Relaxed structures: I4/mcm Ta2B(101) on P21/c SrNb2O6(010)

4 cells of Ta2B(101) on 1 of SrNb2O6(010), with [10-1] along [100]; the film is strained by +1.9% and −4.6% in the plane and +1.0% along its normal. The learned potential PET-MAD placed the film on the substrate, for up to three pairs of terminations. DFT then relaxed up to 6 Å on each side of the interface, with the rest of the substrate held and the rest of the film rigid, and the same atoms of each slab alone.

The interface (28 B, 28 Nb, 84 O, 14 Sr and 56 Ta atoms), relaxed in r2SCAN+rVV10:
210
Lattice="7.6884 0 0 0.068 11.0025 0 0 0 46.08" pbc="T T F"
O 0.099 0.201 6.941
O 3.734 0.201 6.946
O 5.832 9.204 7.287
O 0.255 3.302 7.388
O 3.609 3.3 7.376
O 1.987 9.255 7.83
Nb 4.014 9.541 7.938
Nb 7.737 9.536 7.943
Nb 0.029 1.71 8.159
Nb 3.827 1.713 8.156
Sr 5.801 6.055 8.165
O 5.772 1.583 8.268
Sr 1.95 4.874 8.407
O 1.931 1.407 8.749
O 4.091 7.686 8.736
O 7.527 7.682 8.731
O 4.181 10.475 9.466
O 7.539 10.477 9.464
O 4.127 5.146 9.625
O 7.457 5.14 9.633
O 1.95 6.826 10.123
O 4.099 2.285 10.155
O 7.466 2.269 10.163
O 1.949 3.935 10.745
Nb 3.752 7.103 10.656
Nb 7.729 7.112 10.677
Sr 2.001 10.733 10.72
O 5.804 7.087 10.842
Sr 5.778 0.515 11.044
Nb 0.078 3.896 11.051
Nb 4.008 3.913 11.078
O 0.438 8.676 11.641
O 5.802 4.04 11.669
O 3.497 8.668 11.659
O 0.259 5.815 12.091
O 3.66 5.803 12.091
O 0.265 0.287 12.458
O 3.586 0.286 12.453
O 0.396 3.179 12.925
O 3.467 3.17 12.896
O 5.842 9.581 12.885
O 5.764 1.617 13.495
Sr 5.804 5.926 13.482
Nb 0.148 9.415 13.527
Nb 4.077 9.429 13.487
Nb 7.609 1.587 13.833
Nb 3.679 1.573 13.873
Sr 1.952 5.076 13.878
O 1.992 9.386 13.865
O 7.36 7.824 14.435
O 1.915 1.422 14.476
O 4.289 7.832 14.464
O 4.171 10.717 14.908
O 7.491 10.716 14.902
O 4.137 5.216 15.246
O 7.457 5.214 15.251
O 4.255 2.331 15.689
O 7.326 2.322 15.718
O 1.949 6.923 15.678
O 1.958 3.885 16.288
Nb 3.713 7.074 16.28
Nb 7.643 7.088 16.32
Sr 1.986 10.578 16.275
Nb 0.114 3.914 16.627
Sr 5.77 0.425 16.671
Nb 4.043 3.928 16.666
O 5.798 7.118 16.659
O 0.43 8.68 17.228
O 5.808 4.079 17.269
O 3.501 8.671 17.258
O 0.299 5.788 17.695
O 3.62 5.787 17.701
O 0.265 0.287 18.045
O 3.586 0.286 18.039
O 0.396 3.179 18.512
O 3.467 3.17 18.482
O 5.842 9.581 18.471
O 5.764 1.617 19.081
Sr 5.804 5.926 19.069
Nb 0.148 9.415 19.113
Nb 4.077 9.429 19.074
Nb 7.609 1.587 19.42
Nb 3.679 1.573 19.459
Sr 1.952 5.076 19.465
O 1.992 9.386 19.452
O 7.36 7.824 20.022
O 1.915 1.422 20.062
O 4.289 7.832 20.051
O 4.171 10.717 20.494
O 7.491 10.716 20.489
O 4.113 5.182 20.718
O 7.454 5.187 20.834
O 4.217 2.305 21.277
O 7.343 2.289 21.325
O 1.973 6.938 21.301
O 1.949 3.813 21.949
Nb 3.772 7.141 21.882
Nb 7.664 7.112 21.911
Sr 2.009 10.644 21.927
Nb 3.931 3.988 22.097
Nb 0.053 3.918 22.239
O 5.777 7.084 22.22
Sr 5.826 0.413 22.269
O 5.688 3.999 22.75
O 0.419 8.601 22.94
O 3.493 8.602 22.989
O 3.619 5.733 23.242
O 0.303 5.777 23.241
O 3.827 0.287 23.626
O 0.24 0.181 23.705
O 0.033 3.414 24.146
O 2.232 2.081 24.531
O 5.838 9.547 24.48
Sr 5.793 5.536 24.629
Nb 3.962 9.676 24.719
Nb 0.447 1.726 24.867
Nb 0.061 9.377 24.898
Sr 2.004 6.532 24.987
O 1.99 9.225 25.139
O 6.031 1.667 25.172
Nb 4.112 1.879 25.161
O 4.006 3.84 25.377
O 7.339 7.396 25.397
O 3.432 0.196 26.093
O 3.975 7.87 26.075
O 7.707 10.822 26.247
Ta 6.844 1.423 27.319
Ta 3.453 4.029 27.253
Ta 7.17 7.01 27.306
Ta 3.25 9.521 27.336
Ta 4.096 6.87 27.832
Ta 3.842 1.292 27.903
B 1.456 2.247 27.888
Ta 0.113 4.154 27.936
B 5.527 5.102 27.872
B 1.522 7.846 28.018
Ta 0.111 9.693 27.99
B 5.363 10.503 28.052
Ta 5.509 3.17 29.229
Ta 1.732 5.912 29.165
Ta 1.614 0.41 29.304
B 0.234 2.304 29.345
Ta 5.551 8.646 29.281
B 4.129 5.057 29.378
B 0.304 7.816 29.427
B 4.135 10.537 29.43
Ta 2.408 3.265 29.82
Ta 6.223 0.53 29.894
Ta 6.295 6.01 29.895
Ta 2.468 8.773 29.893
Ta 3.8 1.359 31.087
Ta 7.705 4.097 31.076
Ta 3.87 6.853 31.079
Ta 7.719 9.601 31.104
B 2.266 5.052 31.444
B 6.065 2.316 31.484
B 6.12 7.801 31.496
B 2.254 10.56 31.518
Ta 0.711 1.409 31.721
Ta 4.594 4.15 31.685
Ta 0.775 6.884 31.703
Ta 4.617 9.647 31.73
Ta 6.08 0.451 32.981
Ta 2.253 3.202 32.981
Ta 6.114 5.952 32.981
Ta 2.287 8.703 32.981
B 4.534 2.292 33.288
B 0.706 5.043 33.288
B 4.567 7.794 33.288
B 0.74 10.544 33.288
Ta 2.967 0.449 33.594
Ta 6.828 3.2 33.594
Ta 3.001 5.95 33.594
Ta 6.862 8.701 33.594
Ta 0.662 1.408 34.874
Ta 4.523 4.159 34.874
Ta 0.696 6.91 34.874
Ta 4.557 9.66 34.874
B 3.041 2.31 35.047
B 6.902 5.061 35.047
B 3.075 7.811 35.047
B 6.936 10.562 35.047
Ta 5.23 1.347 35.489
Ta 1.403 4.097 35.489
Ta 5.264 6.848 35.489
Ta 1.437 9.598 35.489
Ta 2.789 0.532 36.689
Ta 6.65 3.283 36.689
Ta 2.823 6.033 36.689
Ta 6.684 8.784 36.689
B 1.109 2.317 37.17
B 4.97 5.068 37.17
B 1.143 7.819 37.17
B 5.004 10.569 37.17
Ta 7.384 0.406 37.34
Ta 3.556 3.156 37.34
Ta 7.418 5.907 37.34
Ta 3.59 8.658 37.34
Ta 5.162 1.358 38.635
Ta 1.334 4.109 38.635
Ta 5.196 6.86 38.635
Ta 1.368 9.61 38.635
B 7.536 2.343 38.675
B 3.709 5.093 38.675
B 7.571 7.844 38.675
B 3.743 10.595 38.675
Ta 1.998 1.344 39.142
Ta 5.86 4.095 39.142
Ta 2.032 6.846 39.142
Ta 5.894 9.596 39.142

The slab of P21/c SrNb2O6(010) alone (28 Nb, 84 O and 14 Sr atoms), relaxed in r2SCAN+rVV10:
126
Lattice="7.6884 0 0 0.068 11.0025 0 0 0 33.6" pbc="T T F"
O 0.099 0.201 7.253
O 3.734 0.201 7.258
O 5.832 9.204 7.599
O 0.255 3.302 7.7
O 3.609 3.3 7.688
O 1.987 9.255 8.142
Nb 4.014 9.541 8.25
Nb 7.737 9.536 8.255
Nb 0.029 1.71 8.471
Nb 3.827 1.713 8.468
Sr 5.801 6.055 8.477
O 5.772 1.583 8.579
Sr 1.95 4.874 8.719
O 4.091 7.686 9.048
O 7.527 7.682 9.043
O 1.931 1.407 9.061
O 4.181 10.475 9.778
O 7.539 10.477 9.776
O 4.127 5.146 9.936
O 7.457 5.14 9.945
O 1.95 6.826 10.435
O 4.099 2.285 10.466
O 7.466 2.269 10.475
Nb 3.752 7.103 10.968
Nb 7.729 7.112 10.989
Sr 2.001 10.733 11.032
O 1.949 3.935 11.056
O 5.804 7.087 11.153
Sr 5.778 0.515 11.356
Nb 0.078 3.896 11.362
Nb 4.008 3.913 11.39
O 5.802 4.04 11.981
O 0.438 8.676 11.953
O 3.497 8.668 11.971
O 0.259 5.815 12.402
O 3.66 5.803 12.402
O 0.265 0.287 12.77
O 3.586 0.286 12.764
O 0.396 3.179 13.237
O 3.467 3.17 13.208
O 5.842 9.581 13.197
O 5.764 1.617 13.807
Sr 5.804 5.926 13.794
Nb 0.148 9.415 13.839
Nb 4.077 9.429 13.799
Nb 7.609 1.587 14.145
Nb 3.679 1.573 14.185
Sr 1.952 5.076 14.19
O 1.992 9.386 14.177
O 7.36 7.824 14.747
O 1.915 1.422 14.787
O 4.289 7.832 14.776
O 4.171 10.717 15.219
O 7.491 10.716 15.214
O 4.137 5.216 15.558
O 7.457 5.214 15.563
O 4.255 2.331 16.001
O 7.326 2.322 16.03
O 1.949 6.923 15.99
O 1.958 3.885 16.6
Nb 3.713 7.074 16.592
Nb 7.643 7.088 16.632
Sr 1.986 10.578 16.587
Nb 0.114 3.914 16.938
Sr 5.77 0.425 16.983
Nb 4.043 3.928 16.978
O 5.798 7.118 16.97
O 0.43 8.68 17.54
O 5.808 4.079 17.581
O 3.501 8.671 17.569
O 0.299 5.788 18.007
O 3.62 5.787 18.013
O 0.265 0.287 18.356
O 3.586 0.286 18.351
O 0.396 3.179 18.823
O 3.467 3.17 18.794
O 5.842 9.581 18.783
O 5.764 1.617 19.393
Sr 5.804 5.926 19.38
Nb 0.148 9.415 19.425
Nb 4.077 9.429 19.385
Nb 7.609 1.587 19.732
Nb 3.679 1.573 19.771
Sr 1.952 5.076 19.776
O 1.992 9.386 19.763
O 7.36 7.824 20.333
O 1.915 1.422 20.374
O 4.289 7.832 20.363
O 4.171 10.717 20.806
O 7.491 10.716 20.8
O 4.109 5.223 21.167
O 7.47 5.215 21.181
O 4.255 2.33 21.594
O 7.318 2.326 21.618
O 1.945 6.946 21.59
Nb 3.75 7.045 22.141
O 1.948 3.847 22.203
Nb 7.654 7.067 22.181
Sr 1.988 10.494 22.181
Sr 5.772 0.392 22.516
Nb 0.119 3.885 22.598
Nb 3.999 3.895 22.633
O 5.797 7.088 22.556
O 5.784 4.134 23.146
O 3.557 8.636 23.143
O 0.367 8.654 23.129
O 0.309 5.804 23.63
O 3.602 5.8 23.632
O 0.25 0.371 23.881
O 3.62 0.365 23.869
O 0.215 3.143 24.43
O 3.579 3.129 24.411
O 5.816 9.593 24.428
Sr 5.8 6.037 24.831
O 1.966 9.222 25.141
Nb 3.962 9.343 25.088
Nb 7.667 9.349 25.089
Sr 1.958 6.677 25.226
Nb 0.105 1.45 25.346
Nb 3.796 1.45 25.328
O 5.74 1.718 25.486
O 4.162 7.686 25.83
O 7.454 7.693 25.826
O 1.909 1.635 26.008
O 4.031 10.732 26.356
O 7.571 10.744 26.355

The strained slab of I4/mcm Ta2B(101) alone (28 B and 56 Ta atoms), relaxed in r2SCAN+rVV10:
84
Lattice="7.6884 0 0 0.068 11.0025 0 0 0 25.6" pbc="T T F"
Ta 6.937 1.385 6.955
Ta 3.11 4.136 6.955
Ta 6.971 6.887 6.955
Ta 3.144 9.637 6.955
B 1.449 2.329 7.428
B 5.311 5.079 7.427
B 1.483 7.83 7.427
B 5.345 10.58 7.427
Ta 3.864 1.368 7.463
Ta 0.037 4.119 7.463
Ta 3.898 6.869 7.463
Ta 0.071 9.619 7.463
Ta 1.582 0.415 8.73
Ta 5.444 3.166 8.73
Ta 1.616 5.917 8.73
Ta 5.477 8.667 8.73
B 0.199 2.326 8.924
B 4.06 5.076 8.924
B 0.232 7.827 8.925
B 4.093 10.578 8.925
Ta 6.197 0.531 9.393
Ta 2.37 3.281 9.393
Ta 6.231 6.032 9.393
Ta 2.404 8.783 9.393
Ta 3.776 1.363 10.598
Ta 7.638 4.113 10.598
Ta 3.81 6.864 10.598
Ta 7.672 9.614 10.599
B 6.037 2.321 10.985
B 2.21 5.071 10.985
B 6.072 7.822 10.984
B 2.245 10.572 10.984
Ta 0.673 1.402 11.229
Ta 4.535 4.153 11.23
Ta 0.708 6.903 11.23
Ta 4.569 9.654 11.23
Ta 6.023 0.465 12.492
Ta 2.196 3.215 12.492
Ta 6.057 5.966 12.492
Ta 2.23 8.716 12.492
B 4.477 2.306 12.8
B 0.649 5.057 12.8
B 4.511 7.807 12.8
B 0.683 10.558 12.8
Ta 2.91 0.462 13.105
Ta 6.771 3.213 13.105
Ta 2.944 5.964 13.105
Ta 6.805 8.714 13.105
Ta 0.605 1.422 14.385
Ta 4.466 4.172 14.385
Ta 0.639 6.923 14.385
Ta 4.5 9.674 14.385
B 2.984 2.324 14.559
B 6.845 5.074 14.559
B 3.018 7.825 14.559
B 6.879 10.576 14.559
Ta 5.173 1.36 15.001
Ta 1.346 4.111 15.001
Ta 5.207 6.861 15.001
Ta 1.38 9.612 15.001
Ta 2.732 0.545 16.2
Ta 6.593 3.296 16.2
Ta 2.766 6.047 16.2
Ta 6.627 8.797 16.2
B 1.052 2.331 16.682
B 4.913 5.082 16.682
B 1.086 7.832 16.682
B 4.947 10.583 16.682
Ta 7.327 0.419 16.852
Ta 3.499 3.17 16.852
Ta 7.361 5.92 16.852
Ta 3.534 8.671 16.852
Ta 5.105 1.372 18.146
Ta 1.277 4.122 18.146
Ta 5.139 6.873 18.146
Ta 1.311 9.624 18.146
B 7.48 2.356 18.187
B 3.652 5.107 18.187
B 7.514 7.857 18.187
B 3.686 10.608 18.187
Ta 1.941 1.358 18.654
Ta 5.803 4.108 18.654
Ta 1.976 6.859 18.654
Ta 5.837 9.61 18.654
